Relaxed point defects in SnMg2O4 (Fd-3m)

Each is one defect in a periodic cell, named by the atoms that it adds and removes. Nearby atoms may have rearranged, and its site needn't be the most stable one. Unless it was free, the lattice is the bulk crystal's, which may come from another functional.

Sn in place of one O atom (Mg24O47Sn13, charge +6), loosely relaxed in r2SCAN:
84
Lattice="-8.5721 -4.286 4.286 -4.286 4.286 8.5721 -4.286 8.5721 -4.286" pbc="T T T"
Mg -4.325 6.384 -2.224
O -6.369 6.464 -2.176
Mg -6.583 8.448 -2.104
O -4.451 6.682 -0.284
O -10.392 4.098 -0.137
Mg -6.445 6.47 -0.056
O -6.298 8.557 -0.124
Mg -2.28 2.168 -0.047
Mg -8.416 4.284 0.045
O -4.246 2.075 0.153
O -6.328 4.428 0.154
Sn -12.218 4.499 0.159
O -8.457 6.368 0.157
Sn -7.414 9.697 1.037
Sn -7.431 1.058 1.124
Mg -10.694 0.022 2.127
O -4.285 0.043 2.139
O -10.812 2.094 2.05
O -12.858 4.383 2.085
O -8.447 4.432 2.108
O -6.272 6.347 2.052
Mg -4.357 2.073 2.204
O -2.118 2.179 2.155
O -4.06 4.231 2.224
Mg -6.387 4.293 2.203
Mg -8.245 6.469 2.161
O -8.559 8.517 2.192
O -8.625 -0.056 2.257
O -6.34 2.247 2.252
Sn -12.955 6.394 2.328
Sn -9.621 3.246 3.144
Sn -5.365 -1.128 3.323
Sn -5.271 7.529 3.263
O -10.552 8.474 4.107
Mg -8.543 0.08 4.246
Mg -6.459 2.149 4.239
O -12.517 6.309 4.216
O -8.598 6.505 4.155
O -8.532 2.082 4.333
O -4.351 2.279 4.276
O -6.328 4.232 4.291
Mg -8.49 8.538 4.267
O -8.538 10.996 4.317
O -10.66 -0.068 4.357
Mg -12.794 4.299 4.389
O -10.702 4.319 4.4
O -6.473 8.647 4.359
O -8.573 -2.147 4.529
O -6.518 0.01 4.455
Mg -4.358 4.324 4.52
Mg -10.542 6.409 4.521
Sn -12.01 1.215 5.051
Sn -11.77 9.563 5.263
Sn -7.5 5.395 5.365
O -6.651 2.019 6.244
Mg -8.628 2.225 6.35
O -8.595 -0.132 6.414
Mg -6.26 0.155 6.412
O -12.686 4.321 6.382
O -10.705 6.328 6.439
Mg -14.714 8.506 6.408
O -8.482 8.641 6.362
O -10.684 1.907 6.47
O -8.578 4.228 6.549
Mg -10.664 4.303 6.497
Mg -12.751 6.398 6.466
O -14.807 6.461 6.487
O -6.359 6.522 6.538
O -12.742 8.442 6.514
O -4.326 4.41 6.729
Sn -10.575 -0.135 6.993
Sn -5.757 3.16 7.451
Sn -9.619 7.513 7.545
O -8.632 2.172 8.44
O -10.635 4.168 8.54
O -12.781 6.486 8.528
Mg -8.624 4.295 8.632
Mg -14.772 6.339 8.55
O -12.783 2.08 8.726
O -6.509 4.423 8.735
O -10.898 0.168 8.847
Mg -10.728 2.213 8.796
Mg -12.878 2.238 10.703
O -10.823 2.007 10.812

Sn in place of one O atom (Mg24O47Sn13, charge -2), loosely relaxed in r2SCAN:
84
Lattice="-8.5721 -4.286 4.286 -4.286 4.286 8.5721 -4.286 8.5721 -4.286" pbc="T T T"
O -6.384 6.406 -2.056
Mg -4.316 6.361 -2.141
Mg -6.564 8.486 -2.085
O -10.519 4.052 -0.196
O -4.323 6.473 -0.053
Mg -2.221 2.136 0.015
Mg -8.541 4.28 -0.021
Mg -6.348 6.414 -0.009
O -6.365 8.493 -0.019
O -4.273 2.053 0.135
O -6.468 4.339 0.101
O -8.3 6.311 0.146
Sn -12.392 4.777 0.579
Sn -7.488 9.704 1.029
Sn -7.461 1.065 1.112
Sn -10.683 6.32 1.594
O -2.247 2.044 2.113
O -10.783 2.063 2.068
Mg -6.389 4.297 2.129
O -8.516 4.448 2.092
O -6.282 6.36 2.089
O -8.643 -0.051 2.202
Mg -10.695 -0.005 2.172
O -4.363 -0.018 2.222
Mg -4.318 2.081 2.196
O -6.376 2.275 2.213
O -4.339 4.186 2.216
Mg -8.183 6.57 2.229
O -8.557 8.576 2.239
O -13.147 4.031 2.331
Sn -9.703 3.28 3.175
Sn -5.239 7.563 3.243
Sn -5.512 -1.178 3.469
O -8.83 -1.954 4.115
O -10.672 -0.049 4.244
O -4.374 2.253 4.213
O -6.367 4.281 4.171
Mg -4.252 4.3 4.244
O -8.591 6.511 4.227
O -10.629 8.52 4.199
Mg -8.572 0.034 4.285
Mg -6.466 2.274 4.284
Mg -12.859 4.296 4.252
O -12.729 6.373 4.338
Mg -8.542 8.553 4.325
O -6.562 0.344 4.389
O -8.567 2.168 4.354
O -10.785 4.393 4.387
Mg -10.658 6.468 4.396
O -6.453 8.609 4.371
O -8.481 10.496 4.368
Sn -11.809 9.649 5.333
Sn -11.786 1.073 5.396
Sn -7.494 5.333 5.391
O -4.187 4.362 6.195
O -12.742 4.391 6.329
O -8.414 0.066 6.373
Mg -8.585 2.195 6.424
O -6.509 2.291 6.391
Mg -10.712 4.294 6.438
Mg -12.836 6.441 6.425
O -10.761 6.374 6.387
O -8.482 8.591 6.393
Mg -6.302 0.36 6.471
O -10.648 2.221 6.52
O -8.686 4.248 6.516
O -14.869 6.471 6.451
O -6.389 6.501 6.499
O -12.888 8.475 6.465
Sn -9.596 -1.111 7.449
Sn -9.631 7.492 7.545
Sn -5.307 3.332 7.587
O -8.661 2.193 8.47
O -10.671 4.208 8.494
Mg -14.975 6.378 8.539
O -12.864 6.457 8.502
O -10.728 0.043 8.579
O -12.736 2.083 8.63
Mg -10.692 2.122 8.597
Mg -8.653 4.253 8.661
O -6.711 4.359 8.725
O -10.776 2.059 10.605
Mg -10.691 -0.014 10.672
Mg -12.851 2.138 10.701

Sn in place of one O atom (Mg24O47Sn13, charge -4), loosely relaxed in r2SCAN:
84
Lattice="-8.5721 -4.286 4.286 -4.286 4.286 8.5721 -4.286 8.5721 -4.286" pbc="T T T"
O -6.362 6.412 -2.056
Mg -4.306 6.353 -2.147
Mg -6.529 8.496 -2.084
O -10.531 4.011 -0.259
Mg -2.187 2.119 0.018
Mg -8.56 4.289 -0.001
Mg -6.349 6.416 -0.014
O -4.317 6.453 -0.03
O -6.349 8.469 -0.017
O -6.442 4.361 0.09
O -8.305 6.317 0.071
O -4.234 2.05 0.153
Sn -12.323 4.778 0.532
Sn -7.489 9.67 1.018
Sn -7.454 1.093 1.144
Sn -10.956 6.348 1.899
O -8.328 4.378 2.033
O -2.223 2.03 2.104
O -10.801 2.06 2.054
Mg -6.337 4.306 2.119
O -6.353 6.372 2.086
Mg -8.314 6.466 2.14
O -8.653 -0.061 2.166
Mg -10.702 -0.004 2.154
Mg -4.259 2.07 2.209
O -6.298 2.279 2.187
O -4.301 4.206 2.197
O -8.63 8.543 2.184
O -4.352 -0.04 2.267
O -13.114 4.011 2.324
Sn -9.801 3.495 3.054
Sn -5.275 7.505 3.268
Sn -5.546 -1.21 3.539
O -8.816 -1.951 4.038
O -10.689 -0.061 4.202
Mg -8.607 0.091 4.247
O -4.37 2.238 4.213
O -8.616 2.315 4.239
Mg -6.489 2.305 4.239
O -6.303 4.304 4.167
Mg -4.149 4.26 4.211
O -8.64 6.483 4.215
O -10.671 8.543 4.225
O -6.592 0.359 4.31
Mg -12.856 4.289 4.295
Mg -8.579 8.525 4.276
O -8.508 10.467 4.347
O -6.491 8.577 4.37
O -10.823 4.378 4.527
O -12.784 6.317 4.55
Mg -10.715 6.466 4.542
Sn -11.712 1.093 5.401
Sn -7.499 5.321 5.356
Sn -11.837 9.67 5.366
O -4.131 4.344 6.157
O -8.545 0.359 6.262
Mg -14.939 8.496 6.326
Mg -6.415 0.388 6.44
Mg -8.615 2.304 6.365
O -6.502 2.338 6.352
O -12.766 4.36 6.413
O -8.485 8.577 6.364
Mg -10.737 4.306 6.518
O -14.912 6.412 6.493
Mg -12.87 6.416 6.506
O -10.77 6.372 6.502
O -6.385 6.485 6.47
O -12.872 8.469 6.506
O -10.667 2.279 6.557
O -8.688 4.304 6.551
Sn -9.316 -1.21 7.309
Sn -5.279 3.347 7.575
Sn -9.587 7.505 7.58
O -10.587 -0.04 8.504
O -8.641 2.238 8.484
Mg -15.002 6.353 8.549
O -12.885 6.453 8.538
O -12.701 2.051 8.621
Mg -10.645 2.07 8.596
O -10.658 4.206 8.554
Mg -8.644 4.26 8.706
O -6.698 4.344 8.723
O -10.75 2.03 10.632
Mg -12.837 2.119 10.668

Sn in place of one O atom (Mg24O47Sn13, charge +5, atomic moments summing to 0.7 μB), loosely relaxed in r2SCAN:
84
Lattice="-8.5721 -4.286 4.286 -4.286 4.286 8.5721 -4.286 8.5721 -4.286" pbc="T T T"
Mg -4.326 6.407 -2.202
O -6.37 6.484 -2.152
Mg -6.506 8.508 -2.099
O -4.446 6.664 -0.243
O -10.425 4.107 -0.13
O -6.325 8.526 -0.091
Mg -2.213 2.158 -0.033
Mg -8.441 4.284 0.042
Mg -6.451 6.463 -0.045
O -4.204 2.072 0.15
O -6.34 4.413 0.156
Sn -12.249 4.538 0.18
O -8.466 6.365 0.154
Sn -7.425 9.692 1.045
Sn -7.442 1.065 1.107
Mg -10.709 0.021 2.131
O -4.24 0.053 2.137
O -10.82 2.096 2.054
O -1.945 2.152 2.145
O -12.91 4.359 2.089
O -8.455 4.421 2.107
O -6.305 6.336 2.073
O -8.637 -0.045 2.232
Mg -4.343 2.071 2.191
O -6.333 2.244 2.233
O -4.024 4.196 2.233
Mg -6.404 4.287 2.2
Mg -8.296 6.461 2.164
O -8.582 8.519 2.198
Sn -12.648 6.445 2.333
Sn -9.644 3.255 3.15
Sn -5.348 -1.115 3.305
Sn -5.293 7.522 3.276
O -10.571 8.5 4.126
Mg -8.553 0.077 4.227
Mg -6.458 2.144 4.227
O -8.624 6.499 4.168
O -10.665 -0.057 4.316
O -8.537 2.093 4.32
O -4.341 2.275 4.26
O -6.328 4.227 4.283
O -12.616 6.325 4.319
Mg -8.513 8.539 4.276
O -8.521 10.981 4.326
O -8.638 -2.13 4.38
O -6.513 0.033 4.413
Mg -12.84 4.313 4.395
O -10.738 4.326 4.399
O -6.495 8.648 4.361
Mg -4.35 4.326 4.5
Mg -10.589 6.423 4.519
Sn -11.972 1.213 5.089
Sn -11.776 9.586 5.292
Sn -7.512 5.382 5.364
O -6.636 2.005 6.232
O -8.594 -0.036 6.377
Mg -6.293 0.113 6.399
Mg -8.622 2.189 6.355
O -12.697 4.308 6.402
Mg -12.77 6.407 6.447
Mg -14.748 8.512 6.417
O -8.495 8.652 6.362
O -10.676 1.895 6.506
O -8.595 4.208 6.536
Mg -10.67 4.301 6.496
O -10.704 6.333 6.453
O -14.832 6.462 6.5
O -6.374 6.517 6.521
O -12.765 8.46 6.528
O -4.296 4.38 6.706
Sn -10.516 -0.215 7.014
Sn -5.716 3.126 7.436
Sn -9.599 7.508 7.555
O -8.63 2.179 8.45
O -10.623 4.176 8.542
O -12.807 6.489 8.521
Mg -8.598 4.285 8.627
Mg -14.809 6.349 8.553
O -12.791 2.081 8.735
O -6.495 4.394 8.702
O -10.897 0.169 8.845
Mg -10.731 2.208 8.771
Mg -12.874 2.235 10.73
O -10.804 2.024 10.788

Sn in place of one Mg atom (Mg23O48Sn13, charge +2), loosely relaxed in r2SCAN:
84
Lattice="-8.5721 -4.286 4.286 -4.286 4.286 8.5721 -4.286 8.5721 -4.286" pbc="T T T"
O -6.326 6.487 -2.087
Mg -4.26 6.482 -2.085
O -10.649 4.226 -0.064
O -4.355 6.494 -0.053
O -6.359 8.494 -0.065
Mg -2.136 2.152 0.011
Mg -8.568 4.286 -0.003
Mg -6.427 6.429 0
O -4.204 2.077 0.063
O -6.495 4.365 0.065
O -8.499 6.364 0.052
Sn -7.467 9.675 1.036
Sn -7.484 1.068 1.075
Sn -11.789 5.373 1.066
Mg -2.139 0.007 2.141
O -4.207 0.062 2.069
O -10.787 2.067 2.069
Mg -4.284 2.143 2.143
O -2.218 2.072 2.078
O -8.506 4.345 2.079
Mg -6.429 4.28 2.145
Mg -8.594 6.376 2.084
O -6.527 6.371 2.087
O -8.634 -0.063 2.206
Mg -10.66 0.019 2.196
O -6.349 2.214 2.208
O -12.92 4.227 2.207
O -4.361 4.224 2.216
O -10.639 6.505 2.216
O -8.631 8.513 2.227
Sn -5.359 -1.069 3.199
Sn -9.637 3.199 3.219
Sn -5.32 7.469 3.183
O -8.643 -2.067 4.213
O -10.65 -0.063 4.222
O -4.364 2.21 4.222
O -6.361 4.216 4.219
O -8.636 6.513 4.219
O -10.629 8.513 4.224
Mg -8.57 0 4.286
O -6.49 0.063 4.35
Mg -6.432 2.133 4.275
Mg -12.858 4.286 4.288
O -10.777 4.346 4.349
Mg -4.28 4.286 4.281
Mg -10.772 6.376 4.262
Sn -8.57 8.572 4.286
O -6.511 8.632 4.347
O -8.497 2.067 4.358
O -12.803 6.364 4.357
O -8.504 10.632 4.352
Sn -11.781 1.068 5.373
Sn -7.471 5.33 5.385
Sn -11.82 9.674 5.389
O -10.769 6.371 6.328
O -8.508 8.632 6.345
Mg -6.48 -0.019 6.376
O -8.506 0.063 6.366
O -6.487 2.049 6.369
Mg -8.581 2.133 6.423
Mg -10.711 4.279 6.427
O -12.791 4.365 6.361
O -4.218 4.357 6.362
Mg -12.856 6.43 6.429
O -10.648 2.214 6.507
O -8.637 4.215 6.495
O -14.943 6.487 6.53
O -6.367 6.523 6.489
O -12.921 8.494 6.497
Sn -9.657 -1.068 7.497
Sn -5.383 3.243 7.472
Sn -9.673 7.47 7.535
O -8.633 2.21 8.492
O -10.64 4.224 8.495
O -12.908 6.494 8.501
O -10.787 0.062 8.649
Mg -10.713 2.143 8.572
Mg -8.575 4.286 8.576
O -6.493 4.356 8.639
Mg -14.94 6.482 8.596
O -12.792 2.077 8.652
O -10.778 2.072 10.638
Mg -10.715 0.006 10.717
Mg -12.845 2.153 10.72

Mg in place of one Sn atom (Mg53O104Sn25, charge -2), relaxed in r2SCAN:
182
Lattice="12.8581 4.286 0 4.286 0 12.8581 0 -12.8581 4.286" pbc="T T T"
Mg 6.423 2.138 0.003
Sn 9.642 1.069 1.069
Mg 2.141 -4.281 2.141
O 2.085 -2.245 2.085
O 10.641 -2.205 2.071
Mg 8.572 -2.143 2.145
Mg 6.422 0.002 2.142
O 4.387 0.056 2.084
O 12.924 0.073 2.077
Mg 12.868 2.215 2.132
O 4.225 -4.367 2.211
O 6.505 -2.082 2.213
O 8.498 -0.072 2.21
O 10.765 2.193 2.216
Sn 7.507 -5.362 3.217
Sn 11.792 -1.073 3.213
Sn 3.183 -1.04 3.183
O 6.508 -8.636 4.216
O 4.226 -6.352 4.218
O 12.778 -6.349 4.204
O 2.214 -4.366 4.225
O 10.766 -4.339 4.212
O 8.498 -2.075 4.222
O 6.505 -0.07 4.226
O 12.784 2.193 4.235
O 4.387 -10.776 4.345
Mg 8.578 -8.571 4.289
O 2.085 -8.473 4.344
O 10.614 -8.515 4.344
Mg 2.141 -6.436 4.289
Mg 10.79 -6.442 4.297
Mg 12.869 -4.36 4.296
Mg 4.283 -4.276 4.279
O 6.361 -4.216 4.35
O 4.336 -2.195 4.337
Mg 6.417 -2.138 4.282
Mg 8.571 -0.003 4.288
Mg 10.718 2.144 4.281
O 8.647 -6.495 4.352
O 12.923 -2.218 4.352
O 2.085 0.057 4.388
O 10.643 0.059 4.357
O 8.633 2.07 4.36
Mg 1.071 -11.788 5.357
Sn 5.359 -7.502 5.352
Sn 9.644 -3.214 5.361
Sn 5.358 1.067 5.36
Sn 13.935 1.069 5.357
O 6.356 -10.782 6.364
Mg 4.213 -10.728 6.419
Mg 2.133 -8.648 6.419
Mg 10.787 -8.564 6.419
O 8.645 -8.508 6.365
O 2.078 -6.505 6.365
O 10.614 -6.489 6.37
Mg 8.578 -6.434 6.426
Mg 6.428 -4.286 6.427
O 4.353 -4.22 6.359
O 12.918 -4.186 6.37
O 6.359 -2.21 6.361
Mg 4.279 -2.14 6.418
Mg 12.862 -2.15 6.425
Mg 10.717 -0.002 6.431
O 8.638 0.063 6.367
Mg 8.571 2.143 6.43
O 10.644 2.068 6.367
O 2.224 -10.636 6.511
O 12.776 -8.655 6.51
O 4.235 -8.625 6.503
O 6.501 -6.358 6.492
O 8.494 -4.349 6.496
O 2.211 -2.084 6.508
O 10.779 -2.068 6.499
O 4.225 -0.071 6.508
O 12.795 -0.073 6.501
Sn 7.5 -9.646 7.496
Sn 3.213 -5.366 7.498
Sn 11.822 -5.394 7.465
Sn 7.497 -1.075 7.511
Mg 2.133 -10.727 8.5
O 4.235 -10.643 8.522
O 2.217 -8.624 8.521
O 10.767 -8.647 8.521
Mg 12.869 -8.563 8.498
O 8.495 -6.361 8.509
O 6.497 -4.356 8.499
O 4.218 -2.083 8.493
O 12.792 -2.066 8.511
O 10.788 -0.069 8.503
Mg 4.284 -8.578 8.57
O 6.369 -8.502 8.646
O 4.36 -6.493 8.644
Mg 6.43 -6.429 8.571
Mg 8.585 -4.294 8.564
O 10.668 -4.241 8.62
O 8.649 -2.222 8.633
Mg 10.723 -2.158 8.566
Mg 4.289 0.001 8.578
Mg 12.86 -0.001 8.573
O 6.365 0.063 8.65
O 14.938 0.066 8.644
O 12.929 2.075 8.64
Mg 15.009 2.145 8.583
O 12.918 -6.49 8.673
Sn 9.641 -7.499 9.644
Sn 5.353 -3.217 9.641
Sn 13.926 -3.216 9.646
Sn 9.645 1.075 9.643
O 12.923 -8.508 10.64
O 6.365 -6.492 10.65
O 14.935 -6.495 10.643
O 8.65 -4.228 10.639
O 10.655 -2.221 10.638
O 4.345 0.057 10.614
O 12.927 0.069 10.649
Mg 2.141 -12.857 10.71
Mg 6.43 -8.572 10.717
O 4.358 -8.499 10.654
Mg 4.285 -6.43 10.717
Mg 12.862 -6.435 10.71
Mg 10.722 -4.296 10.703
Mg 8.571 -2.144 10.716
Mg 15.006 0.011 10.721
Mg 12.87 2.149 10.72
O 14.951 2.092 10.664
O 6.5 -10.651 10.79
O 8.502 -8.638 10.79
O 10.777 -6.365 10.793
O 4.216 -4.363 10.778
O 12.788 -4.352 10.792
O 6.505 -2.095 10.765
O 15.066 -2.07 10.785
O 8.522 -0.077 10.765
Mg 6.419 0.008 10.79
O 10.794 2.209 10.777
Sn 3.215 -9.649 11.788
Sn 11.79 -9.643 11.78
Sn 7.503 -5.349 11.791
Sn 11.776 -1.069 11.785
Sn 16.105 3.246 11.819
O 8.51 -10.647 12.782
O 6.498 -8.634 12.783
O 15.063 -8.644 12.779
O 4.22 -6.356 12.788
O 12.786 -6.368 12.787
O 10.784 -4.36 12.791
O 8.522 -2.095 12.783
O 6.51 -0.083 12.777
O 15.062 -0.076 12.788
O 12.78 2.203 12.789
O 4.352 -10.781 12.932
Mg 6.426 -10.719 12.865
Mg 8.566 -8.578 12.87
O 10.644 -8.511 12.926
O 8.639 -6.499 12.929
Mg 10.714 -6.433 12.86
Mg 4.288 -4.28 12.862
Mg 12.856 -4.289 12.857
O 6.364 -4.21 12.923
O 14.929 -4.214 12.919
O 4.346 -2.244 12.916
O 12.92 -2.21 12.922
Mg 6.419 -2.07 12.869
Mg 15 -2.143 12.856
Mg 8.498 0.009 12.869
O 10.638 0.063 12.924
Sn 5.36 -7.499 13.93
Sn 13.93 -7.508 13.929
Sn 9.645 -3.218 13.935
O 6.371 -10.776 14.901
O 10.648 -6.501 14.935
O 12.92 -4.216 14.927
Mg 10.704 -8.581 15.006
O 8.623 -8.523 14.952
Mg 8.568 -6.442 15.009
Mg 15.006 -4.29 15.003
Mg 4.297 -10.727 15.073
O 4.212 -8.624 15.053
O 12.779 -8.642 15.062
O 6.499 -6.352 15.063
O 15.052 -6.357 15.052
Sn 7.468 -9.678 16.105
